Relaxed structures from a DFT study of W(CO)6 adsorbed on bare Ir(111)

They can include metastable forms and reference structures, such as a clean host or a free molecule. Learned potentials proposed many of the starting structures, and made any amorphous part.

A slab (C6Ir64O6W), relaxed in r2SCAN+rVV10 with the first 32 atoms held:
77
Lattice="10.8437 0 0 -5.4218 9.3909 0 0 0 28" pbc="T T F"
Ir 0 1.565 5
Ir 2.711 1.565 5
Ir 5.422 1.565 5
Ir 8.133 1.565 5
Ir -1.355 3.913 5
Ir 1.355 3.913 5
Ir 4.066 3.913 5
Ir 6.777 3.913 5
Ir -2.711 6.261 5
Ir 0 6.261 5
Ir 2.711 6.261 5
Ir 5.422 6.261 5
Ir -4.066 8.608 5
Ir -1.355 8.608 5
Ir 1.355 8.608 5
Ir 4.066 8.608 5
Ir 1.355 0.783 7.213
Ir 4.066 0.783 7.213
Ir 6.777 0.783 7.213
Ir 9.488 0.783 7.213
Ir 0 3.13 7.213
Ir 2.711 3.13 7.213
Ir 5.422 3.13 7.213
Ir 8.133 3.13 7.213
Ir -1.355 5.478 7.213
Ir 1.355 5.478 7.213
Ir 4.066 5.478 7.213
Ir 6.777 5.478 7.213
Ir -2.711 7.826 7.213
Ir 0 7.826 7.213
Ir 2.711 7.826 7.213
Ir 5.422 7.826 7.213
Ir 2.724 0.016 9.406
Ir 6.781 2.346 9.376
Ir -1.345 2.357 9.375
Ir 1.359 2.354 9.383
Ir 4.058 2.355 9.397
Ir -2.688 4.695 9.381
Ir 0.022 4.704 9.429
Ir 2.699 4.704 9.434
Ir 5.415 4.693 9.37
Ir -4.058 7.037 9.374
Ir -1.335 7.035 9.395
Ir 1.359 7.018 9.447
Ir 4.055 7.03 9.399
Ir -5.419 9.388 9.373
Ir 0.014 9.375 9.387
Ir 2.71 9.373 9.38
Ir -0.034 1.547 11.532
Ir 4.139 3.919 11.549
Ir -2.749 6.256 11.543
Ir 5.473 6.254 11.544
Ir -4.072 8.605 11.543
Ir -1.357 8.638 11.549
Ir 4.083 8.647 11.538
Ir 2.721 1.526 11.583
Ir 5.447 1.573 11.553
Ir 8.132 1.573 11.552
Ir -1.379 3.888 11.557
Ir 6.789 3.905 11.554
Ir 1.36 8.656 11.562
Ir 1.38 3.885 11.665
Ir -0.031 6.282 11.891
Ir 2.767 6.299 11.884
C 1.881 3.141 13.512
C -0.768 6.666 13.542
C 3.331 6.745 13.603
O 2.346 2.035 13.726
W 1.408 5.025 14.101
O -1.349 6.998 14.488
O 3.897 7.225 14.496
C -0.044 4.091 15.064
C 2.884 4.461 15.291
O -0.904 3.538 15.586
C 1.221 6.344 15.656
O 3.769 4.118 15.933
O 1.143 7.011 16.577

A slab (C6Ir64O6W), relaxed in r2SCAN+rVV10 with the first 32 atoms held:
77
Lattice="10.8437 0 0 -5.4218 9.3909 0 0 0 28" pbc="T T F"
Ir 0 1.565 5
Ir 2.711 1.565 5
Ir 5.422 1.565 5
Ir 8.133 1.565 5
Ir -1.355 3.913 5
Ir 1.355 3.913 5
Ir 4.066 3.913 5
Ir 6.777 3.913 5
Ir -2.711 6.261 5
Ir 0 6.261 5
Ir 2.711 6.261 5
Ir 5.422 6.261 5
Ir -4.066 8.608 5
Ir -1.355 8.608 5
Ir 1.355 8.608 5
Ir 4.066 8.608 5
Ir 1.355 0.783 7.213
Ir 4.066 0.783 7.213
Ir 6.777 0.783 7.213
Ir 9.488 0.783 7.213
Ir 0 3.13 7.213
Ir 2.711 3.13 7.213
Ir 5.422 3.13 7.213
Ir 8.133 3.13 7.213
Ir -1.355 5.478 7.213
Ir 1.355 5.478 7.213
Ir 4.066 5.478 7.213
Ir 6.777 5.478 7.213
Ir -2.711 7.826 7.213
Ir 0 7.826 7.213
Ir 2.711 7.826 7.213
Ir 5.422 7.826 7.213
Ir 1.352 2.35 9.379
Ir 4.071 2.349 9.376
Ir 6.794 2.347 9.384
Ir -1.345 2.36 9.4
Ir -2.691 4.684 9.393
Ir -0.013 4.681 9.442
Ir 2.708 4.702 9.412
Ir 5.426 4.694 9.377
Ir -4.062 7.036 9.38
Ir -1.358 7.032 9.373
Ir 1.356 7.024 9.416
Ir 4.061 7.036 9.391
Ir -5.418 9.387 9.392
Ir -2.708 9.388 9.376
Ir 0.012 9.381 9.38
Ir 2.717 9.383 9.384
Ir 4.1 3.866 11.545
Ir 6.758 3.907 11.55
Ir -2.724 6.283 11.544
Ir -4.028 8.625 11.547
Ir -1.354 8.623 11.545
Ir 0.024 1.544 11.56
Ir 8.131 1.54 11.551
Ir 2.719 1.56 11.554
Ir 5.42 1.559 11.551
Ir 1.413 3.887 11.619
Ir 5.47 6.234 11.608
Ir -0.022 6.296 11.603
Ir 1.33 8.646 11.561
Ir 4.074 8.643 11.627
Ir 2.693 6.255 11.7
Ir -1.347 3.891 11.882
C 4.176 7.075 12.998
C -1.965 3.622 13.589
W 0.878 5.272 13.862
O 4.329 7.073 14.177
C -0.755 6.404 14.346
C 2.615 4.302 14.368
O 8.441 3.448 14.64
O 3.556 3.812 14.794
O -1.604 7.034 14.785
C 1.656 6.751 14.941
C 0.319 4.17 15.442
O 1.984 7.655 15.562
O 0.045 3.518 16.342

A slab (C6Ir64O6W), relaxed in r2SCAN+rVV10 with the first 32 atoms held:
77
Lattice="10.8437 0 0 -5.4218 9.3909 0 0 0 28" pbc="T T F"
Ir 0 1.565 5
Ir 2.711 1.565 5
Ir 5.422 1.565 5
Ir 8.133 1.565 5
Ir -1.355 3.913 5
Ir 1.355 3.913 5
Ir 4.066 3.913 5
Ir 6.777 3.913 5
Ir -2.711 6.261 5
Ir 0 6.261 5
Ir 2.711 6.261 5
Ir 5.422 6.261 5
Ir -4.066 8.608 5
Ir -1.355 8.608 5
Ir 1.355 8.608 5
Ir 4.066 8.608 5
Ir 1.355 0.783 7.213
Ir 4.066 0.783 7.213
Ir 6.777 0.783 7.213
Ir 9.488 0.783 7.213
Ir 0 3.13 7.213
Ir 2.711 3.13 7.213
Ir 5.422 3.13 7.213
Ir 8.133 3.13 7.213
Ir -1.355 5.478 7.213
Ir 1.355 5.478 7.213
Ir 4.066 5.478 7.213
Ir 6.777 5.478 7.213
Ir -2.711 7.826 7.213
Ir 0 7.826 7.213
Ir 2.711 7.826 7.213
Ir 5.422 7.826 7.213
Ir 1.357 2.35 9.382
Ir 4.073 2.341 9.382
Ir -1.351 2.366 9.394
Ir 6.782 2.364 9.415
Ir -2.694 4.705 9.405
Ir 0.005 4.709 9.389
Ir 2.713 4.69 9.375
Ir 5.439 4.689 9.391
Ir -4.038 7.024 9.412
Ir -1.343 7.036 9.397
Ir 1.346 7.028 9.4
Ir 4.072 7.037 9.381
Ir -5.417 9.386 9.378
Ir -2.704 9.38 9.383
Ir 0.006 9.37 9.406
Ir 2.698 9.381 9.405
Ir 2.747 6.234 11.536
Ir 5.375 6.285 11.54
Ir 0.003 1.558 11.555
Ir 2.708 1.569 11.554
Ir 5.404 1.563 11.555
Ir 8.147 1.563 11.553
Ir -1.302 3.875 11.565
Ir 1.376 3.901 11.555
Ir 4.046 3.898 11.554
Ir 6.736 3.869 11.588
Ir -4.085 8.627 11.56
Ir -1.422 8.629 11.56
Ir 1.402 8.636 11.581
Ir 4.08 8.617 11.555
Ir 0.021 6.278 11.748
Ir -2.769 6.249 11.774
C 0.369 7.163 13.449
C 7.729 5.347 13.462
O 6.956 4.435 13.726
O 1.134 8.077 13.719
W -1.342 6.205 14.385
C -0.811 4.211 14.552
C -1.898 8.181 14.626
O -0.531 3.155 14.889
O -2.195 9.23 14.969
C -2.626 5.989 15.922
C 0.009 6.36 15.869
O 0.772 6.415 16.717
O -3.352 5.899 16.799

A slab (C6Ir64O6W), relaxed in r2SCAN+rVV10 with the first 32 atoms held:
77
Lattice="10.8437 0 0 -5.4218 9.3909 0 0 0 28" pbc="T T F"
Ir 0 1.565 5
Ir 2.711 1.565 5
Ir 5.422 1.565 5
Ir 8.133 1.565 5
Ir -1.355 3.913 5
Ir 1.355 3.913 5
Ir 4.066 3.913 5
Ir 6.777 3.913 5
Ir -2.711 6.261 5
Ir 0 6.261 5
Ir 2.711 6.261 5
Ir 5.422 6.261 5
Ir -4.066 8.608 5
Ir -1.355 8.608 5
Ir 1.355 8.608 5
Ir 4.066 8.608 5
Ir 1.355 0.783 7.213
Ir 4.066 0.783 7.213
Ir 6.777 0.783 7.213
Ir 9.488 0.783 7.213
Ir 0 3.13 7.213
Ir 2.711 3.13 7.213
Ir 5.422 3.13 7.213
Ir 8.133 3.13 7.213
Ir -1.355 5.478 7.213
Ir 1.355 5.478 7.213
Ir 4.066 5.478 7.213
Ir 6.777 5.478 7.213
Ir -2.711 7.826 7.213
Ir 0 7.826 7.213
Ir 2.711 7.826 7.213
Ir 5.422 7.826 7.213
Ir 5.437 0 9.378
Ir -1.355 2.351 9.381
Ir 1.37 2.352 9.382
Ir 4.082 2.362 9.396
Ir 6.775 2.356 9.405
Ir 0.01 4.693 9.382
Ir 2.726 4.715 9.396
Ir 5.421 4.705 9.448
Ir 8.115 4.687 9.398
Ir -1.352 7.032 9.386
Ir 1.376 7.037 9.389
Ir 4.073 7.028 9.42
Ir 6.772 7.027 9.397
Ir -2.708 9.386 9.379
Ir 2.724 9.384 9.388
Ir 5.427 9.376 9.379
Ir -1.319 3.904 11.549
Ir 1.357 3.894 11.544
Ir -2.671 6.276 11.545
Ir -0.025 6.263 11.548
Ir -4.044 8.639 11.548
Ir -1.348 8.611 11.546
Ir 1.347 8.629 11.543
Ir 5.433 1.536 11.594
Ir 8.178 1.549 11.555
Ir 0.013 1.567 11.554
Ir 2.707 1.553 11.561
Ir 4.051 3.888 11.614
Ir 4.074 8.65 11.55
Ir 6.829 3.89 11.801
Ir 2.675 6.266 11.771
Ir 5.458 6.31 11.806
C 2.482 6.38 13.594
C 5.55 6.568 13.619
C 7.24 3.986 13.745
W 5.254 3.013 13.816
C 5.262 1.125 14.415
O 8.099 4.393 14.437
C 3.389 3.235 14.518
O 2.367 6.468 14.732
O 5.293 0.043 14.808
O 5.609 6.737 14.755
O 2.34 3.396 14.957
C 5.737 3.358 15.748
O 6.047 3.564 16.826

A slab (C6Ir64O6W), relaxed in r2SCAN+rVV10 with the first 32 atoms held:
77
Lattice="10.8437 0 0 -5.4218 9.3909 0 0 0 28" pbc="T T F"
Ir 0 1.565 5
Ir 2.711 1.565 5
Ir 5.422 1.565 5
Ir 8.133 1.565 5
Ir -1.355 3.913 5
Ir 1.355 3.913 5
Ir 4.066 3.913 5
Ir 6.777 3.913 5
Ir -2.711 6.261 5
Ir 0 6.261 5
Ir 2.711 6.261 5
Ir 5.422 6.261 5
Ir -4.066 8.608 5
Ir -1.355 8.608 5
Ir 1.355 8.608 5
Ir 4.066 8.608 5
Ir 1.355 0.783 7.213
Ir 4.066 0.783 7.213
Ir 6.777 0.783 7.213
Ir 9.488 0.783 7.213
Ir 0 3.13 7.213
Ir 2.711 3.13 7.213
Ir 5.422 3.13 7.213
Ir 8.133 3.13 7.213
Ir -1.355 5.478 7.213
Ir 1.355 5.478 7.213
Ir 4.066 5.478 7.213
Ir 6.777 5.478 7.213
Ir -2.711 7.826 7.213
Ir 0 7.826 7.213
Ir 2.711 7.826 7.213
Ir 5.422 7.826 7.213
Ir 1.361 2.344 9.382
Ir 4.077 2.337 9.388
Ir 6.78 2.326 9.399
Ir 9.483 2.332 9.384
Ir -2.705 4.695 9.379
Ir 0.009 4.71 9.39
Ir 2.716 4.706 9.396
Ir 5.417 4.7 9.382
Ir 1.373 7.044 9.413
Ir 4.058 7.041 9.421
Ir 6.772 7.042 9.383
Ir -1.34 7.057 9.412
Ir -2.693 9.378 9.398
Ir 0.026 9.375 9.402
Ir 2.735 9.371 9.407
Ir 5.423 9.379 9.394
Ir 0.006 1.591 11.55
Ir 2.685 1.587 11.545
Ir 1.34 3.889 11.549
Ir -2.72 6.232 11.547
Ir -4.069 8.603 11.545
Ir 5.412 1.61 11.6
Ir 8.144 1.593 11.562
Ir -1.361 3.912 11.556
Ir 4.078 3.893 11.552
Ir 6.782 3.91 11.553
Ir -0.015 6.235 11.572
Ir 5.454 6.226 11.553
Ir 1.357 8.616 11.6
Ir -1.411 8.591 11.716
Ir 2.699 6.226 11.782
Ir 4.088 8.625 11.772
C 2.607 6.071 13.61
C 4.382 8.576 13.586
C -1.82 8.583 13.762
W 0.168 9.303 13.804
O -2.803 8.307 14.346
C 4.791 1.588 14.5
C 7.232 0.724 14.684
O 4.592 8.51 14.712
O 2.539 5.977 14.752
O 4.315 2.551 14.912
O 8.08 1.252 15.243
C 0.064 8.332 15.574
O -0.01 7.742 16.55

A slab (C6Ir64O6W), relaxed in rev-vdW-DF2 with the first 32 atoms held:
77
Lattice="10.9141 0 0 -5.4571 9.4519 0 0 0 28.182" pbc="T T F"
Ir 0 1.575 5.033
Ir 2.729 1.575 5.033
Ir 5.457 1.575 5.033
Ir 8.186 1.575 5.033
Ir -1.364 3.938 5.033
Ir 1.364 3.938 5.033
Ir 4.092 3.938 5.033
Ir 6.821 3.938 5.033
Ir -2.729 6.302 5.033
Ir 0 6.302 5.033
Ir 2.729 6.302 5.033
Ir 5.457 6.302 5.033
Ir -4.092 8.664 5.033
Ir -1.364 8.664 5.033
Ir 1.364 8.664 5.033
Ir 4.092 8.664 5.033
Ir 1.364 0.788 7.26
Ir 4.092 0.788 7.26
Ir 6.821 0.788 7.26
Ir 9.55 0.788 7.26
Ir 0 3.15 7.26
Ir 2.729 3.15 7.26
Ir 5.457 3.15 7.26
Ir 8.186 3.15 7.26
Ir -1.364 5.514 7.26
Ir 1.364 5.514 7.26
Ir 4.092 5.514 7.26
Ir 6.821 5.514 7.26
Ir -2.729 7.877 7.26
Ir 0 7.877 7.26
Ir 2.729 7.877 7.26
Ir 5.457 7.877 7.26
Ir 1.365 2.365 9.444
Ir 4.098 2.357 9.443
Ir 2.73 4.721 9.436
Ir 4.097 7.084 9.441
Ir -5.453 9.448 9.439
Ir -2.724 9.442 9.443
Ir -1.361 2.381 9.456
Ir 6.825 2.38 9.474
Ir -2.713 4.736 9.469
Ir 0.004 4.741 9.451
Ir 5.473 4.721 9.452
Ir -4.064 7.07 9.474
Ir -1.353 7.081 9.461
Ir 1.354 7.075 9.461
Ir 0.005 9.432 9.466
Ir 2.715 9.442 9.465
Ir 0.003 1.567 11.629
Ir 2.724 1.578 11.629
Ir 5.439 1.572 11.63
Ir 8.199 1.573 11.629
Ir -1.311 3.901 11.645
Ir 1.384 3.927 11.631
Ir 4.071 3.925 11.629
Ir 2.763 6.275 11.611
Ir 5.409 6.326 11.616
Ir -4.112 8.683 11.637
Ir -1.431 8.686 11.635
Ir 4.105 8.673 11.631
Ir 6.775 3.893 11.659
Ir 1.409 8.695 11.654
Ir 0.018 6.32 11.819
Ir -2.789 6.29 11.852
C 7.788 5.367 13.547
C 0.361 7.195 13.537
O 7 4.457 13.809
O 1.122 8.121 13.813
W -1.334 6.192 14.468
C -0.811 4.183 14.609
C -1.902 8.161 14.761
O -0.541 3.121 14.966
O -2.209 9.207 15.131
C 0.045 6.313 15.941
C -2.592 5.941 16.03
O 0.823 6.346 16.789
O -3.302 5.83 16.928

A slab (C6Ir64O6W), relaxed in vdW-DF2 with the first 32 atoms held:
77
Lattice="11.2731 0 0 -5.6365 9.7628 0 0 0 29.1088" pbc="T T F"
Ir 0 1.627 5.198
Ir 2.818 1.627 5.198
Ir 5.637 1.627 5.198
Ir 8.455 1.627 5.198
Ir -1.409 4.068 5.198
Ir 1.409 4.068 5.198
Ir 4.227 4.068 5.198
Ir 7.045 4.068 5.198
Ir -2.818 6.509 5.198
Ir 0 6.509 5.198
Ir 2.818 6.509 5.198
Ir 5.637 6.509 5.198
Ir -4.227 8.949 5.198
Ir -1.409 8.949 5.198
Ir 1.409 8.949 5.198
Ir 4.227 8.949 5.198
Ir 1.409 0.814 7.499
Ir 4.227 0.814 7.499
Ir 7.045 0.814 7.499
Ir 9.864 0.814 7.499
Ir 0 3.254 7.499
Ir 2.818 3.254 7.499
Ir 5.637 3.254 7.499
Ir 8.455 3.254 7.499
Ir -1.409 5.695 7.499
Ir 1.409 5.695 7.499
Ir 4.227 5.695 7.499
Ir 7.045 5.695 7.499
Ir -2.818 8.136 7.499
Ir 0 8.136 7.499
Ir 2.818 8.136 7.499
Ir 5.637 8.136 7.499
Ir 8.451 0.004 9.748
Ir 4.236 2.441 9.742
Ir 1.402 2.453 9.744
Ir 2.81 4.884 9.743
Ir 5.656 4.886 9.747
Ir -2.807 9.74 9.749
Ir 0 9.745 9.748
Ir -5.63 9.759 9.743
Ir -1.416 2.467 9.771
Ir 7.059 2.46 9.77
Ir -2.804 4.914 9.849
Ir -0.01 4.91 9.779
Ir -4.205 7.308 9.767
Ir -1.406 7.303 9.795
Ir 1.395 7.311 9.771
Ir 4.232 7.316 9.759
Ir 0.027 1.602 11.996
Ir 2.822 1.632 12
Ir 5.608 1.609 12.001
Ir 1.434 4.041 11.998
Ir 4.219 4.056 11.995
Ir 2.859 6.504 12.004
Ir 5.602 6.502 12.002
Ir -4.248 8.986 12
Ir -1.408 8.986 12.006
Ir 1.421 8.974 12
Ir 4.223 8.953 12.006
Ir 8.458 1.597 12.059
Ir -1.396 4.022 12.088
Ir 7.021 4.04 12.102
Ir 0.058 6.51 12.299
Ir -2.872 6.534 12.406
C 0.181 6.555 14.163
C -3.055 7 14.201
W 8.458 3.484 14.428
C -0.782 3.266 14.895
C 6.424 3.699 14.868
C 8.272 1.637 15.225
O 0.279 3.17 15.343
O 5.364 3.818 15.316
O 0.248 6.571 15.319
O -3.183 7.352 15.3
O 8.161 0.574 15.675
C 8.586 4.447 16.247
O -2.604 5.004 17.253

A slab (C6Ir64O6W), relaxed in rev-vdW-DF2 with the first 32 atoms held:
77
Lattice="10.9141 0 0 -5.4571 9.4519 0 0 0 28.182" pbc="T T F"
Ir 0 1.575 5.033
Ir 2.729 1.575 5.033
Ir 5.457 1.575 5.033
Ir 8.186 1.575 5.033
Ir -1.364 3.938 5.033
Ir 1.364 3.938 5.033
Ir 4.092 3.938 5.033
Ir 6.821 3.938 5.033
Ir -2.729 6.302 5.033
Ir 0 6.302 5.033
Ir 2.729 6.302 5.033
Ir 5.457 6.302 5.033
Ir -4.092 8.664 5.033
Ir -1.364 8.664 5.033
Ir 1.364 8.664 5.033
Ir 4.092 8.664 5.033
Ir 1.364 0.788 7.26
Ir 4.092 0.788 7.26
Ir 6.821 0.788 7.26
Ir 9.55 0.788 7.26
Ir 0 3.15 7.26
Ir 2.729 3.15 7.26
Ir 5.457 3.15 7.26
Ir 8.186 3.15 7.26
Ir -1.364 5.514 7.26
Ir 1.364 5.514 7.26
Ir 4.092 5.514 7.26
Ir 6.821 5.514 7.26
Ir -2.729 7.877 7.26
Ir 0 7.877 7.26
Ir 2.729 7.877 7.26
Ir 5.457 7.877 7.26
Ir 5.471 0 9.438
Ir -1.364 2.366 9.442
Ir 1.377 2.367 9.444
Ir 0.008 4.724 9.443
Ir -1.362 7.079 9.446
Ir -2.726 9.448 9.44
Ir 2.74 9.446 9.448
Ir 5.461 9.438 9.442
Ir 4.107 2.377 9.458
Ir 6.818 2.372 9.467
Ir 2.742 4.746 9.457
Ir 5.456 4.737 9.512
Ir 8.167 4.717 9.46
Ir 1.384 7.084 9.451
Ir 4.098 7.073 9.483
Ir 6.814 7.074 9.459
Ir 0.012 1.578 11.63
Ir 2.723 1.563 11.637
Ir 8.229 1.559 11.63
Ir -1.33 3.93 11.624
Ir 1.363 3.92 11.618
Ir -2.689 6.317 11.619
Ir -0.026 6.304 11.623
Ir -4.071 8.696 11.623
Ir -1.357 8.668 11.622
Ir 1.354 8.686 11.618
Ir 4.099 8.708 11.626
Ir 5.467 1.546 11.669
Ir 4.075 3.912 11.69
Ir 2.692 6.306 11.836
Ir 6.871 3.914 11.871
Ir 5.492 6.35 11.871
C 2.495 6.408 13.673
C 5.596 6.629 13.694
C 7.275 3.993 13.843
W 5.285 3.047 13.901
C 5.358 1.164 14.534
O 8.152 4.392 14.53
C 3.407 3.208 14.619
O 2.377 6.481 14.82
O 5.663 6.816 14.834
O 5.421 0.084 14.952
O 2.357 3.337 15.083
C 5.731 3.437 15.841
O 6.016 3.667 16.931

A slab (C6Ir64O6W), relaxed in vdW-DF2 with the first 32 atoms held:
77
Lattice="11.2731 0 0 -5.6365 9.7628 0 0 0 29.1088" pbc="T T F"
Ir 0 1.627 5.198
Ir 2.818 1.627 5.198
Ir 5.637 1.627 5.198
Ir 8.455 1.627 5.198
Ir -1.409 4.068 5.198
Ir 1.409 4.068 5.198
Ir 4.227 4.068 5.198
Ir 7.045 4.068 5.198
Ir -2.818 6.509 5.198
Ir 0 6.509 5.198
Ir 2.818 6.509 5.198
Ir 5.637 6.509 5.198
Ir -4.227 8.949 5.198
Ir -1.409 8.949 5.198
Ir 1.409 8.949 5.198
Ir 4.227 8.949 5.198
Ir 1.409 0.814 7.499
Ir 4.227 0.814 7.499
Ir 7.045 0.814 7.499
Ir 9.864 0.814 7.499
Ir 0 3.254 7.499
Ir 2.818 3.254 7.499
Ir 5.637 3.254 7.499
Ir 8.455 3.254 7.499
Ir -1.409 5.695 7.499
Ir 1.409 5.695 7.499
Ir 4.227 5.695 7.499
Ir 7.045 5.695 7.499
Ir -2.818 8.136 7.499
Ir 0 8.136 7.499
Ir 2.818 8.136 7.499
Ir 5.637 8.136 7.499
Ir 5.648 0.005 9.749
Ir 9.859 2.442 9.742
Ir 1.421 2.451 9.743
Ir 0.013 4.883 9.746
Ir 8.439 4.884 9.745
Ir 5.634 9.741 9.747
Ir -2.819 9.756 9.742
Ir 4.241 2.466 9.77
Ir 7.036 2.461 9.772
Ir 2.835 4.908 9.777
Ir 5.629 4.914 9.847
Ir -1.407 7.314 9.756
Ir 1.429 7.315 9.769
Ir 4.226 7.302 9.801
Ir 7.027 7.305 9.768
Ir 2.826 9.746 9.751
Ir 0.002 1.631 12.004
Ir 2.797 1.599 11.994
Ir 8.491 1.61 12.001
Ir 1.391 4.042 11.994
Ir -1.398 4.056 11.995
Ir -2.781 6.503 11.999
Ir -0.038 6.504 12.003
Ir -4.209 8.979 11.995
Ir -1.408 8.954 12.005
Ir 1.39 8.977 12.004
Ir 4.223 8.991 12.007
Ir 5.638 1.6 12.054
Ir 4.216 4.021 12.091
Ir 7.078 4.041 12.114
Ir 2.765 6.509 12.302
Ir 5.691 6.54 12.395
C 2.624 6.514 14.165
C 5.849 6.988 14.198
W 5.621 3.465 14.425
C 7.634 3.85 14.835
C 3.611 3.103 14.919
C 5.96 1.641 15.225
O 8.68 4.066 15.283
O 2.551 6.498 15.321
O 5.965 7.329 15.302
O 2.563 2.935 15.373
O 6.17 0.592 15.671
C 5.436 4.421 16.243
O 5.319 4.974 17.248
